Relaxed structures from a DFT study of O on C's site at the Si core of the basal 90° Shockley partial in SiC (P63mc)

They can include metastable forms and reference structures, such as a clean host or a free molecule. Learned potentials proposed many of the starting structures, and made any amorphous part.

The defect in the dipole's cell (C447OSi448, charge +3, net moment 1 μB), relaxed in r2SCAN:
896
Lattice="19.5527 -20.1928 -1.5565 17.7566 20.1928 1.5522 0 0 12.3107" pbc="T T T"
Si 8.972 -2.385 -0.185
C 8.887 -5.503 -0.063
C 17.578 -17.957 -0.015
Si 19.379 -17.334 -0.011
C 19.456 -15.445 -0.011
Si 15.949 -14.778 -0.014
Si 21.248 -14.821 -0.012
C 15.971 -12.897 -0.012
C 21.284 -12.92 -0.013
Si 14.209 -12.263 -0.013
Si 19.515 -12.283 -0.012
Si 24.852 -12.316 -0.02
C 14.205 -10.396 -0.013
C 19.52 -10.393 -0.011
C 24.863 -10.403 -0.014
Si 12.429 -9.782 -0.014
Si 17.743 -9.76 -0.011
Si 23.081 -9.761 -0.012
Si 28.431 -9.776 -0.017
C 12.41 -7.913 -0.019
C 17.719 -7.87 -0.009
C 23.073 -7.847 -0.008
C 28.438 -7.841 -0.01
Si 8.881 -7.35 -0.035
Si 14.169 -7.277 -0.012
Si 19.487 -7.241 -0.008
Si 24.851 -7.211 -0.008
Si 30.231 -7.231 -0.024
C 14.129 -5.402 -0.008
C 19.435 -5.35 -0.005
C 24.824 -5.292 -0.001
C 30.257 -5.305 -0.032
Si 10.642 -4.884 -0.018
Si 5.407 -4.811 -0.021
Si 15.872 -4.745 -0.005
Si 21.196 -4.71 -0.005
Si 32.079 -4.702 -0.019
Si 26.605 -4.636 0.025
C 10.651 -3.055 -0.008
C 5.485 -2.926 -0.019
C 15.775 -2.855 0.004
C 21.087 -2.812 -0.006
C 32.153 -2.787 -0.021
Si 13.987 -2.252 0.005
Si 3.786 -2.238 0.01
Si 19.262 -2.198 -0.001
Si 24.633 -2.123 0.018
Si 30.38 -2.125 -0.043
C 13.788 -0.365 0.03
C 19.062 -0.313 0.003
C 35.988 -0.3 -0.006
C 26.562 -2.69 0.09
C 4.048 -0.346 0.07
Si 5.932 0.243 0.123
Si 11.992 0.228 0.073
Si 27.192 0.531 0.374
Si 9.405 0.203 1.202
C 8.068 -3.027 1.362
Si 25.091 0.527 1.419
C 8.969 2.094 1.413
C 20.229 -17.977 1.532
Si 16.756 -17.29 1.523
C 22.119 -15.465 1.529
C 16.812 -15.416 1.526
Si 23.922 -14.853 1.522
Si 18.595 -14.796 1.526
C 13.328 -12.875 1.527
C 18.625 -12.906 1.527
C 23.953 -12.941 1.521
Si 16.86 -12.271 1.526
Si 22.179 -12.297 1.525
C 11.549 -10.406 1.526
C 16.86 -10.393 1.527
C 22.19 -10.395 1.527
C 27.538 -10.414 1.522
Si 9.772 -9.801 1.523
Si 15.085 -9.768 1.527
Si 20.407 -9.761 1.529
Si 25.756 -9.768 1.525
C 9.763 -7.94 1.511
C 15.062 -7.889 1.526
C 20.389 -7.861 1.531
C 25.755 -7.841 1.53
Si 11.528 -7.32 1.526
Si 16.822 -7.253 1.53
Si 22.162 -7.231 1.531
Si 27.537 -7.217 1.531
C 6.253 -5.455 1.516
C 11.507 -5.461 1.53
C 16.772 -5.368 1.534
C 22.116 -5.333 1.534
C 27.54 -5.288 1.543
Si 8.027 -4.875 1.457
Si 13.239 -4.784 1.531
Si 18.524 -4.725 1.535
Si 23.884 -4.685 1.535
Si 29.351 -4.727 1.497
C 2.88 -2.87 1.541
C 13.167 -2.894 1.543
C 18.415 -2.831 1.539
C 23.775 -2.787 1.54
C 29.419 -2.807 1.498
Si 6.37 -2.358 1.526
Si 11.394 -2.31 1.527
Si 16.609 -2.216 1.545
Si 21.932 -2.179 1.538
Si 33.1 -2.17 1.513
C 1.334 -0.315 1.549
C 21.701 -0.295 1.539
C 33.314 -0.27 1.512
Si 19.895 0.33 1.546
Si 29.92 0.449 1.473
Si 35.167 0.351 1.526
C 19.731 2.22 1.546
Si 5.184 2.795 1.544
Si 10.754 2.755 1.516
Si 16.156 2.822 1.548
Si 21.469 2.868 1.543
Si 31.878 2.925 1.53
C 5.248 4.696 1.535
C 10.689 4.658 1.531
C 16.071 4.712 1.544
C 21.401 4.749 1.547
C 31.925 4.792 1.54
Si 7.058 5.303 1.508
Si 12.471 5.312 1.54
Si 17.839 5.356 1.545
Si 28.428 5.47 1.545
C 7.077 7.226 1.527
C 12.445 7.225 1.541
C 17.8 7.251 1.544
C 23.121 7.282 1.548
C 28.428 7.326 1.542
Si 10.655 7.845 1.538
Si 16.014 7.868 1.544
Si 21.342 7.89 1.545
Si 26.652 7.923 1.547
C 10.657 9.769 1.541
C 16.007 9.765 1.544
C 21.329 9.765 1.543
C 26.644 9.778 1.538
Si 14.23 10.396 1.543
Si 19.558 10.397 1.544
Si 24.866 10.387 1.54
C 14.248 12.31 1.545
C 19.569 12.288 1.544
C 24.864 12.251 1.535
Si 16.04 12.927 1.546
Si 21.346 12.9 1.542
C 16.088 14.827 1.549
C 21.385 14.781 1.543
Si 17.89 15.45 1.549
Si 16.247 17.996 1.55
Si 27.632 -2.119 1.6
C 11.155 -0.421 1.594
C 16.399 -0.33 1.563
Si 3.151 0.304 1.567
Si 14.572 0.285 1.586
C 3.351 2.194 1.55
C 14.387 2.178 1.552
C 30.099 2.294 1.56
C 24.927 2.377 1.554
Si 26.669 2.996 1.598
C 26.673 4.843 1.573
Si 23.147 5.408 1.552
C 17.991 17.349 1.556
C 28.219 -0.264 1.747
C 6.742 -0.523 1.758
C 8.274 -0.526 2.471
Si 8.806 -2.357 2.906
Si 8.881 -7.336 3.045
C 8.876 -5.478 3.02
Si 10.616 -4.829 3.05
Si 24.669 -2.131 3.047
C 24.425 -0.245 3.01
O 30.903 0.025 3.009
Si 32.641 0.456 3.047
Si 7.944 2.716 2.971
C 7.955 4.64 3.026
C 17.573 -17.955 3.064
Si 19.376 -17.333 3.069
C 19.453 -15.444 3.066
Si 15.959 -14.764 3.067
Si 21.246 -14.82 3.066
C 15.978 -12.889 3.067
C 21.282 -12.919 3.065
Si 14.211 -12.264 3.068
Si 19.514 -12.283 3.067
Si 24.854 -12.319 3.058
C 14.207 -10.398 3.067
C 19.52 -10.393 3.068
C 24.864 -10.404 3.064
Si 12.432 -9.787 3.064
Si 17.742 -9.762 3.068
Si 23.081 -9.762 3.067
Si 28.431 -9.777 3.064
C 12.417 -7.923 3.06
C 17.719 -7.871 3.069
C 23.073 -7.848 3.069
C 28.438 -7.838 3.073
Si 14.172 -7.278 3.064
Si 19.486 -7.242 3.07
Si 24.851 -7.214 3.069
Si 30.23 -7.236 3.074
C 14.132 -5.403 3.065
C 19.434 -5.351 3.073
C 24.827 -5.296 3.071
C 30.249 -5.278 3.08
Si 5.407 -4.817 3.065
Si 15.872 -4.744 3.073
Si 21.195 -4.712 3.074
Si 32.099 -4.733 3.071
Si 26.607 -4.644 3.073
C 5.491 -2.94 3.073
C 10.573 -2.935 3.057
C 15.771 -2.851 3.081
C 21.084 -2.816 3.078
C 32.137 -2.773 3.075
C 26.567 -2.698 3.075
Si 30.309 -2.567 3.074
Si 3.782 -2.247 3.08
Si 13.978 -2.246 3.087
Si 19.262 -2.2 3.08
C 13.702 -0.365 3.142
C 3.967 -0.35 3.109
C 19.061 -0.315 3.082
C 35.987 -0.297 3.073
Si 5.765 0.24 3.146
Si 0.506 0.327 3.092
Si 17.251 0.313 3.092
Si 22.558 0.363 3.053
C 6.067 2.13 3.067
C 11.665 2.12 3.087
C 17.077 2.205 3.086
C 22.364 2.245 3.084
C 32.724 2.297 3.074
C 27.547 2.366 3.144
Si 2.492 2.833 3.092
Si 13.455 2.781 3.091
Si 18.828 2.845 3.082
Si 24.073 2.934 3.096
Si 29.283 3.023 3.088
C 13.38 4.68 3.082
C 18.746 4.73 3.083
C 24.037 4.799 3.1
C 29.306 4.858 3.08
Si 9.76 5.274 3.065
Si 15.159 5.334 3.084
Si 20.501 5.376 3.084
Si 25.783 5.453 3.103
Si 31.077 5.455 3.079
C 9.758 7.205 3.075
C 15.124 7.238 3.083
C 20.466 7.262 3.084
C 25.773 7.312 3.09
Si 7.977 7.853 3.069
Si 13.334 7.855 3.082
Si 18.684 7.879 3.083
Si 23.994 7.908 3.086
Si 29.312 7.931 3.08
C 13.332 9.766 3.083
C 18.672 9.766 3.082
C 23.983 9.77 3.08
Si 11.553 10.406 3.081
Si 16.899 10.398 3.083
Si 22.21 10.392 3.081
C 11.565 12.341 3.084
C 16.916 12.299 3.084
C 22.215 12.271 3.08
Si 13.367 12.938 3.083
Si 18.7 12.918 3.084
Si 23.989 12.871 3.074
C 18.748 14.81 3.086
C 13.405 14.853 3.082
Si 20.537 15.428 3.084
Si 15.223 15.467 3.085
C 15.302 17.374 3.091
Si 18.906 17.981 3.094
Si 11.821 0.219 3.189
Si 27.901 0.56 3.413
Si 8.338 0.212 4.293
C 8.054 -3.006 4.496
Si 29.976 0.59 4.487
C 8.796 2.08 4.503
C 20.227 -17.976 4.606
Si 22.041 -17.358 4.61
C 22.118 -15.464 4.603
C 16.806 -15.428 4.605
Si 23.921 -14.852 4.597
Si 18.59 -14.802 4.607
C 13.324 -12.881 4.606
C 18.623 -12.909 4.606
C 23.952 -12.941 4.597
Si 16.86 -12.272 4.607
Si 22.179 -12.297 4.603
C 11.549 -10.406 4.603
C 16.86 -10.393 4.607
C 22.189 -10.396 4.605
C 27.537 -10.415 4.6
Si 9.772 -9.803 4.598
Si 15.085 -9.767 4.605
Si 20.408 -9.761 4.607
Si 25.756 -9.767 4.604
C 9.764 -7.943 4.584
C 15.061 -7.887 4.605
C 20.391 -7.859 4.609
C 25.754 -7.839 4.609
Si 11.527 -7.318 4.59
Si 16.822 -7.252 4.608
Si 22.165 -7.229 4.609
Si 27.533 -7.208 4.615
C 6.254 -5.461 4.597
C 11.505 -5.456 4.583
C 16.771 -5.369 4.611
C 22.124 -5.327 4.611
C 27.519 -5.263 4.626
Si 8.019 -4.866 4.556
Si 13.246 -4.795 4.605
Si 18.523 -4.726 4.613
Si 23.896 -4.68 4.611
Si 29.311 -4.682 4.638
C 2.883 -2.864 4.62
C 13.181 -2.916 4.615
C 18.413 -2.833 4.617
C 23.814 -2.77 4.607
C 29.308 -2.658 4.621
Si 11.413 -2.363 4.627
Si 6.374 -2.299 4.609
Si 16.609 -2.216 4.62
Si 21.949 -2.181 4.61
Si 33.109 -2.168 4.615
C 1.35 -0.316 4.639
C 16.411 -0.331 4.628
C 21.728 -0.296 4.595
C 33.316 -0.268 4.588
Si 14.596 0.287 4.643
Si 19.899 0.331 4.613
Si 25.136 0.399 4.587
Si 35.165 0.353 4.612
C 3.365 2.188 4.634
C 14.402 2.18 4.625
C 19.731 2.22 4.622
C 24.973 2.284 4.628
C 30.157 2.404 4.616
Si 10.685 2.681 4.6
Si 5.204 2.78 4.628
Si 16.164 2.825 4.623
Si 21.467 2.869 4.619
Si 31.911 2.971 4.626
C 10.656 4.618 4.611
C 5.256 4.686 4.615
C 16.076 4.714 4.621
C 21.4 4.749 4.624
C 26.67 4.835 4.644
C 31.944 4.823 4.618
Si 7.065 5.289 4.588
Si 12.454 5.292 4.617
Si 17.841 5.357 4.622
Si 23.143 5.418 4.627
Si 28.429 5.463 4.627
C 7.08 7.218 4.604
C 12.437 7.214 4.618
C 17.802 7.252 4.622
C 23.119 7.288 4.626
C 28.429 7.321 4.622
Si 10.653 7.845 4.615
Si 16.015 7.868 4.621
Si 21.34 7.892 4.623
Si 26.652 7.922 4.625
C 10.657 9.769 4.619
C 16.007 9.766 4.621
C 21.328 9.767 4.62
C 26.644 9.776 4.616
Si 14.231 10.398 4.621
Si 19.557 10.397 4.621
Si 24.867 10.388 4.617
C 14.248 12.312 4.622
C 19.569 12.287 4.622
C 24.865 12.256 4.612
Si 16.041 12.929 4.623
Si 21.346 12.899 4.62
C 16.088 14.83 4.624
C 21.384 14.78 4.621
Si 17.891 15.452 4.625
C 17.99 17.353 4.631
Si 16.245 17.999 4.628
Si 27.356 -2.09 4.667
C 6.59 -0.403 4.688
Si 3.179 0.299 4.666
Si 26.674 2.987 4.66
C 11.025 -0.533 4.837
C 26.932 -0.237 4.772
C 9.482 -0.554 5.513
Si 8.972 -2.385 5.971
C 30.63 -0.219 6.04
C 17.577 -17.961 6.14
Si 19.376 -17.336 6.146
C 19.455 -15.447 6.144
Si 15.945 -14.784 6.144
Si 21.247 -14.822 6.144
C 15.971 -12.9 6.144
C 21.283 -12.921 6.143
Si 14.209 -12.264 6.144
Si 19.514 -12.284 6.144
Si 24.852 -12.317 6.136
C 14.204 -10.396 6.143
C 19.52 -10.394 6.145
C 24.863 -10.403 6.142
Si 12.429 -9.783 6.142
Si 17.742 -9.761 6.145
Si 23.081 -9.762 6.144
Si 28.431 -9.776 6.141
C 12.41 -7.913 6.137
C 17.719 -7.87 6.146
C 23.073 -7.848 6.148
C 28.438 -7.839 6.148
Si 8.881 -7.35 6.12
Si 14.169 -7.277 6.144
Si 19.487 -7.241 6.148
Si 24.851 -7.212 6.15
Si 30.23 -7.229 6.144
C 8.887 -5.503 6.093
C 14.129 -5.403 6.148
C 30.255 -5.298 6.143
Si 10.642 -4.885 6.137
Si 5.407 -4.811 6.134
Si 32.078 -4.698 6.147
C 10.651 -3.055 6.147
C 5.485 -2.926 6.136
C 21.089 -2.813 6.15
C 32.149 -2.781 6.137
Si 30.375 -2.121 6.13
C 24.309 -0.265 6.12
C 35.992 -0.3 6.144
Si 22.504 0.363 6.146
Si 32.504 0.394 6.131
C 11.691 2.121 6.143
Si 7.954 2.72 6.091
Si 24.076 2.937 6.148
C 7.958 4.643 6.126
Si 9.76 5.277 6.145
Si 7.977 7.853 6.147
C 19.435 -5.35 6.15
C 24.824 -5.294 6.155
Si 15.872 -4.746 6.151
Si 21.197 -4.711 6.15
Si 26.605 -4.642 6.191
C 15.774 -2.855 6.159
C 26.561 -2.699 6.241
Si 13.986 -2.253 6.16
Si 3.786 -2.238 6.165
Si 19.263 -2.2 6.154
Si 24.648 -2.144 6.175
C 13.787 -0.365 6.185
C 4.049 -0.346 6.225
C 19.066 -0.313 6.157
Si 11.991 0.228 6.228
Si 0.498 0.327 6.164
Si 17.242 0.312 6.169
C 6.098 2.139 6.184
C 17.075 2.204 6.165
C 22.363 2.247 6.159
C 32.7 2.267 6.154
C 27.526 2.359 6.214
Si 13.467 2.793 6.155
Si 18.828 2.843 6.162
Si 34.493 2.882 6.16
Si 29.282 2.975 6.177
C 13.384 4.687 6.157
C 18.746 4.729 6.162
C 24.039 4.796 6.162
C 29.298 4.828 6.164
Si 15.161 5.337 6.158
Si 20.501 5.375 6.162
Si 25.786 5.449 6.178
Si 31.07 5.444 6.16
C 9.759 7.207 6.152
C 15.125 7.24 6.159
C 20.466 7.261 6.162
C 25.773 7.308 6.166
Si 13.335 7.854 6.156
Si 18.683 7.879 6.161
Si 23.995 7.907 6.163
Si 29.312 7.931 6.159
C 13.333 9.764 6.158
C 18.672 9.766 6.16
C 23.984 9.769 6.157
Si 11.555 10.402 6.159
Si 16.899 10.398 6.16
Si 22.211 10.392 6.159
C 11.571 12.331 6.163
C 16.915 12.3 6.161
C 22.215 12.27 6.158
Si 13.369 12.937 6.163
Si 18.7 12.918 6.161
Si 23.99 12.868 6.153
C 18.748 14.811 6.163
C 13.41 14.852 6.167
Si 20.538 15.431 6.163
Si 15.225 15.467 6.165
C 15.308 17.374 6.163
Si 18.909 17.981 6.173
Si 5.932 0.243 6.278
Si 27.238 0.561 6.445
Si 9.405 0.203 7.357
C 8.068 -3.027 7.518
Si 8.027 -4.875 7.613
Si 25.019 0.537 7.624
C 8.968 2.095 7.569
C 20.229 -17.979 7.687
C 22.119 -15.466 7.684
C 16.806 -15.429 7.681
Si 23.922 -14.854 7.677
Si 18.589 -14.802 7.682
C 13.327 -12.878 7.683
C 18.623 -12.91 7.682
C 23.953 -12.941 7.677
Si 16.859 -12.274 7.682
Si 22.179 -12.297 7.681
C 11.549 -10.407 7.681
C 16.86 -10.394 7.682
C 22.19 -10.396 7.683
C 27.538 -10.414 7.679
Si 9.772 -9.802 7.679
Si 15.085 -9.769 7.682
Si 20.407 -9.762 7.684
Si 25.758 -9.765 7.681
C 9.763 -7.941 7.667
C 15.062 -7.889 7.682
C 20.389 -7.862 7.686
C 25.759 -7.837 7.686
Si 11.528 -7.32 7.681
Si 16.822 -7.253 7.685
Si 22.163 -7.231 7.687
Si 27.543 -7.204 7.692
C 6.253 -5.455 7.671
C 11.507 -5.461 7.685
C 16.772 -5.369 7.689
C 22.117 -5.333 7.69
C 27.551 -5.273 7.703
Si 13.239 -4.784 7.686
Si 18.523 -4.726 7.69
Si 23.884 -4.689 7.693
Si 29.371 -4.666 7.693
C 2.88 -2.87 7.695
C 13.167 -2.894 7.699
C 18.414 -2.832 7.693
C 23.78 -2.787 7.696
C 29.439 -2.751 7.681
Si 6.369 -2.358 7.681
Si 11.394 -2.31 7.682
Si 16.608 -2.216 7.699
Si 21.935 -2.183 7.693
Si 33.115 -2.174 7.684
C 11.155 -0.421 7.749
C 1.334 -0.316 7.703
C 16.397 -0.33 7.716
C 21.713 -0.295 7.69
C 33.346 -0.278 7.65
Si 3.15 0.303 7.722
Si 14.571 0.285 7.74
Si 19.895 0.33 7.699
Si 35.161 0.345 7.679
Si 29.911 0.42 7.659
C 3.351 2.194 7.706
C 14.386 2.178 7.707
C 19.735 2.22 7.7
C 30.084 2.294 7.706
C 24.936 2.366 7.712
Si 5.184 2.795 7.699
Si 10.754 2.755 7.671
Si 16.156 2.822 7.703
Si 21.471 2.871 7.7
Si 31.867 2.911 7.7
C 5.248 4.696 7.691
C 10.689 4.658 7.687
C 16.071 4.712 7.699
C 21.402 4.749 7.702
C 26.672 4.841 7.726
C 31.922 4.786 7.696
Si 7.057 5.303 7.664
Si 12.471 5.312 7.695
Si 17.839 5.356 7.7
Si 23.148 5.406 7.708
Si 28.43 5.468 7.704
C 7.077 7.226 7.682
C 12.445 7.225 7.696
C 17.8 7.251 7.699
C 23.123 7.28 7.703
C 28.428 7.324 7.697
Si 10.655 7.845 7.693
Si 16.014 7.868 7.699
Si 21.342 7.889 7.7
Si 26.652 7.922 7.703
C 10.657 9.769 7.697
C 16.007 9.766 7.699
C 21.329 9.765 7.698
C 26.644 9.777 7.694
Si 14.23 10.397 7.699
Si 19.558 10.396 7.699
Si 24.867 10.386 7.695
C 14.248 12.311 7.701
C 19.57 12.288 7.699
C 24.864 12.251 7.69
Si 16.04 12.928 7.7
Si 21.347 12.899 7.697
C 16.088 14.828 7.702
C 21.385 14.781 7.698
Si 17.89 15.45 7.703
C 17.991 17.349 7.707
Si 16.248 17.996 7.706
Si 27.633 -2.116 7.757
Si 26.68 2.999 7.765
C 6.741 -0.523 7.913
C 28.083 -0.238 7.874
C 8.274 -0.526 8.626
Si 8.805 -2.357 9.061
Si 7.943 2.716 9.127
C 17.572 -17.961 9.218
Si 19.372 -17.336 9.222
C 19.452 -15.446 9.221
Si 15.955 -14.771 9.22
Si 21.244 -14.821 9.221
C 15.977 -12.892 9.222
C 21.282 -12.92 9.22
Si 14.211 -12.266 9.222
Si 19.513 -12.284 9.221
Si 24.855 -12.318 9.214
C 14.207 -10.399 9.222
C 19.519 -10.394 9.223
C 24.865 -10.403 9.22
Si 12.432 -9.788 9.219
Si 17.742 -9.762 9.222
Si 23.082 -9.762 9.222
Si 28.431 -9.772 9.22
C 12.417 -7.923 9.215
C 17.718 -7.871 9.224
C 23.074 -7.848 9.225
C 28.439 -7.836 9.229
Si 8.881 -7.337 9.201
Si 14.172 -7.278 9.219
Si 19.486 -7.242 9.225
Si 24.853 -7.211 9.226
Si 30.23 -7.219 9.229
C 8.876 -5.478 9.175
C 14.132 -5.404 9.221
C 19.434 -5.351 9.229
C 24.828 -5.294 9.228
C 30.256 -5.29 9.236
Si 5.407 -4.817 9.22
Si 10.615 -4.829 9.205
Si 15.871 -4.744 9.228
Si 21.194 -4.712 9.229
Si 32.083 -4.703 9.227
Si 26.612 -4.637 9.233
C 5.49 -2.94 9.228
C 10.573 -2.935 9.212
C 15.771 -2.851 9.236
C 21.083 -2.816 9.23
C 32.17 -2.8 9.23
C 26.569 -2.697 9.236
Si 3.78 -2.248 9.235
Si 13.978 -2.246 9.242
Si 19.26 -2.2 9.233
Si 24.676 -2.141 9.21
Si 30.404 -2.121 9.22
C 19.057 -0.315 9.232
C 24.417 -0.251 9.181
C 35.99 -0.3 9.227
C 30.789 -0.249 9.152
Si 0.503 0.324 9.247
Si 17.248 0.312 9.244
Si 22.536 0.365 9.221
Si 32.553 0.373 9.197
C 6.067 2.13 9.223
C 11.665 2.12 9.242
C 17.076 2.205 9.239
C 22.365 2.246 9.24
C 32.707 2.259 9.228
Si 2.49 2.832 9.247
Si 13.455 2.781 9.246
Si 18.827 2.845 9.237
Si 34.491 2.881 9.229
C 7.955 4.639 9.182
C 13.38 4.681 9.237
C 18.746 4.73 9.238
C 29.305 4.851 9.237
Si 9.76 5.274 9.221
Si 15.158 5.334 9.239
Si 20.501 5.376 9.24
Si 31.075 5.449 9.236
C 9.758 7.205 9.23
C 15.124 7.238 9.238
C 20.466 7.262 9.239
C 25.774 7.309 9.245
Si 7.978 7.854 9.225
Si 13.334 7.855 9.237
Si 18.684 7.879 9.238
Si 23.995 7.907 9.241
Si 29.312 7.928 9.238
C 13.332 9.766 9.238
C 18.672 9.766 9.237
C 23.984 9.769 9.235
Si 11.553 10.407 9.238
Si 16.899 10.398 9.238
Si 22.211 10.392 9.237
C 11.567 12.339 9.241
C 16.916 12.299 9.238
C 22.215 12.271 9.235
Si 13.365 12.943 9.239
Si 18.699 12.918 9.239
Si 23.989 12.87 9.229
C 18.748 14.809 9.241
C 13.405 14.852 9.239
Si 20.537 15.428 9.239
Si 15.221 15.465 9.242
C 15.317 17.368 9.241
Si 18.906 17.98 9.248
C 13.702 -0.365 9.297
C 3.965 -0.35 9.265
Si 5.764 0.24 9.302
Si 11.821 0.22 9.344
C 27.536 2.375 9.307
Si 24.076 2.932 9.272
Si 29.284 3.009 9.25
C 24.039 4.795 9.255
Si 25.786 5.449 9.263
Si 27.866 0.573 9.617
Si 8.338 0.212 10.449
Si 29.967 0.545 10.628
C 9.764 -7.943 10.739
Si 11.527 -7.318 10.745
C 11.506 -5.456 10.738
Si 8.018 -4.866 10.711
C 8.054 -3.006 10.651
C 21.702 -0.296 10.748
C 8.796 2.08 10.658
Si 7.065 5.289 10.743
C 20.227 -17.977 10.761
Si 22.041 -17.358 10.765
C 22.118 -15.464 10.758
C 16.806 -15.428 10.76
Si 23.921 -14.852 10.752
Si 18.59 -14.802 10.761
C 13.324 -12.883 10.761
C 18.623 -12.909 10.761
C 23.952 -12.94 10.752
Si 16.86 -12.272 10.761
Si 22.179 -12.297 10.758
C 11.55 -10.406 10.758
C 16.859 -10.393 10.762
C 22.19 -10.395 10.76
C 27.537 -10.415 10.755
Si 9.772 -9.803 10.753
Si 15.085 -9.767 10.76
Si 20.408 -9.76 10.761
Si 25.758 -9.764 10.759
C 15.061 -7.887 10.76
C 20.391 -7.859 10.764
C 25.758 -7.835 10.764
Si 16.822 -7.252 10.763
Si 22.165 -7.228 10.764
Si 27.538 -7.195 10.767
C 6.254 -5.462 10.752
C 16.771 -5.368 10.766
C 22.123 -5.327 10.767
C 27.53 -5.25 10.78
Si 13.246 -4.795 10.76
Si 18.523 -4.726 10.768
Si 23.895 -4.679 10.766
Si 29.331 -4.621 10.757
C 2.882 -2.864 10.777
C 13.181 -2.916 10.77
C 18.413 -2.832 10.772
C 23.81 -2.772 10.762
C 29.333 -2.633 10.76
Si 11.413 -2.363 10.783
Si 6.373 -2.299 10.764
Si 16.609 -2.216 10.775
Si 21.944 -2.179 10.765
Si 33.125 -2.177 10.755
Si 27.378 -2.076 10.827
C 6.59 -0.403 10.843
C 1.348 -0.316 10.796
C 16.411 -0.33 10.782
C 33.343 -0.28 10.753
Si 3.177 0.298 10.822
Si 14.596 0.287 10.798
Si 19.89 0.33 10.764
Si 35.157 0.345 10.764
Si 25.117 0.389 10.777
C 3.365 2.188 10.789
C 14.402 2.18 10.78
C 19.727 2.22 10.775
C 24.968 2.281 10.796
C 30.148 2.387 10.777
Si 10.685 2.681 10.755
Si 5.204 2.78 10.783
Si 16.163 2.825 10.778
Si 21.463 2.869 10.78
Si 26.672 2.979 10.836
Si 31.899 2.95 10.768
C 10.656 4.618 10.766
C 5.255 4.685 10.771
C 16.076 4.714 10.776
C 21.399 4.75 10.778
C 26.669 4.831 10.806
C 31.943 4.813 10.772
Si 12.454 5.292 10.772
Si 17.841 5.357 10.777
Si 23.142 5.418 10.785
Si 28.429 5.456 10.786
C 7.079 7.218 10.76
C 12.437 7.214 10.774
C 17.802 7.252 10.777
C 23.119 7.288 10.779
C 28.429 7.317 10.778
Si 10.653 7.846 10.77
Si 16.015 7.869 10.776
Si 21.34 7.892 10.778
Si 26.653 7.92 10.782
C 10.657 9.768 10.774
C 16.007 9.766 10.776
C 21.328 9.767 10.776
C 26.644 9.775 10.771
Si 14.231 10.399 10.776
Si 19.557 10.397 10.777
Si 24.868 10.388 10.773
C 14.249 12.311 10.777
C 19.568 12.287 10.777
C 24.866 12.255 10.767
Si 16.04 12.928 10.778
Si 21.345 12.899 10.775
C 16.089 14.827 10.779
C 21.384 14.78 10.776
Si 17.89 15.451 10.78
C 17.994 17.351 10.786
Si 16.25 17.996 10.783
C 11.025 -0.533 10.993
C 26.898 -0.239 10.961
C 9.482 -0.554 11.669
Si 7.954 2.72 12.246
C 24.247 -0.262 12.276
C 30.656 -0.226 12.254
Si 0.496 0.327 12.322
Si 17.242 0.312 12.325
Si 22.492 0.353 12.297
Si 32.507 0.39 12.265
C 6.098 2.139 12.339
C 11.692 2.121 12.298
C 17.073 2.204 12.32
C 22.354 2.245 12.313
C 32.703 2.264 12.306
Si 13.467 2.793 12.31
Si 18.826 2.843 12.318
Si 24.067 2.936 12.317
Si 34.493 2.882 12.308
Si 29.273 2.963 12.322
C 7.958 4.643 12.281
C 13.385 4.687 12.312
C 18.745 4.729 12.317
C 24.034 4.8 12.317
C 29.3 4.822 12.324
Si 9.76 5.277 12.3
Si 15.162 5.337 12.313
Si 20.501 5.375 12.318
Si 25.784 5.448 12.337
Si 31.069 5.441 12.311
C 9.759 7.207 12.308
C 15.126 7.24 12.314
C 20.466 7.262 12.317
C 25.772 7.309 12.323
Si 7.977 7.854 12.302
Si 13.336 7.854 12.311
Si 18.684 7.879 12.316
Si 23.994 7.906 12.319
Si 29.312 7.93 12.314
C 13.334 9.764 12.313
C 18.672 9.766 12.316
C 23.984 9.769 12.312
Si 11.556 10.402 12.312
Si 16.899 10.398 12.316
Si 22.21 10.392 12.314
C 11.573 12.326 12.314
C 16.915 12.3 12.317
C 22.215 12.27 12.313
Si 13.368 12.94 12.316
Si 18.699 12.918 12.317
Si 23.99 12.868 12.308
C 13.411 14.847 12.319
C 18.747 14.811 12.319
Si 20.537 15.431 12.318
Si 15.223 15.464 12.319
C 15.323 17.366 12.322
Si 18.908 17.981 12.329
C 27.529 2.346 12.385
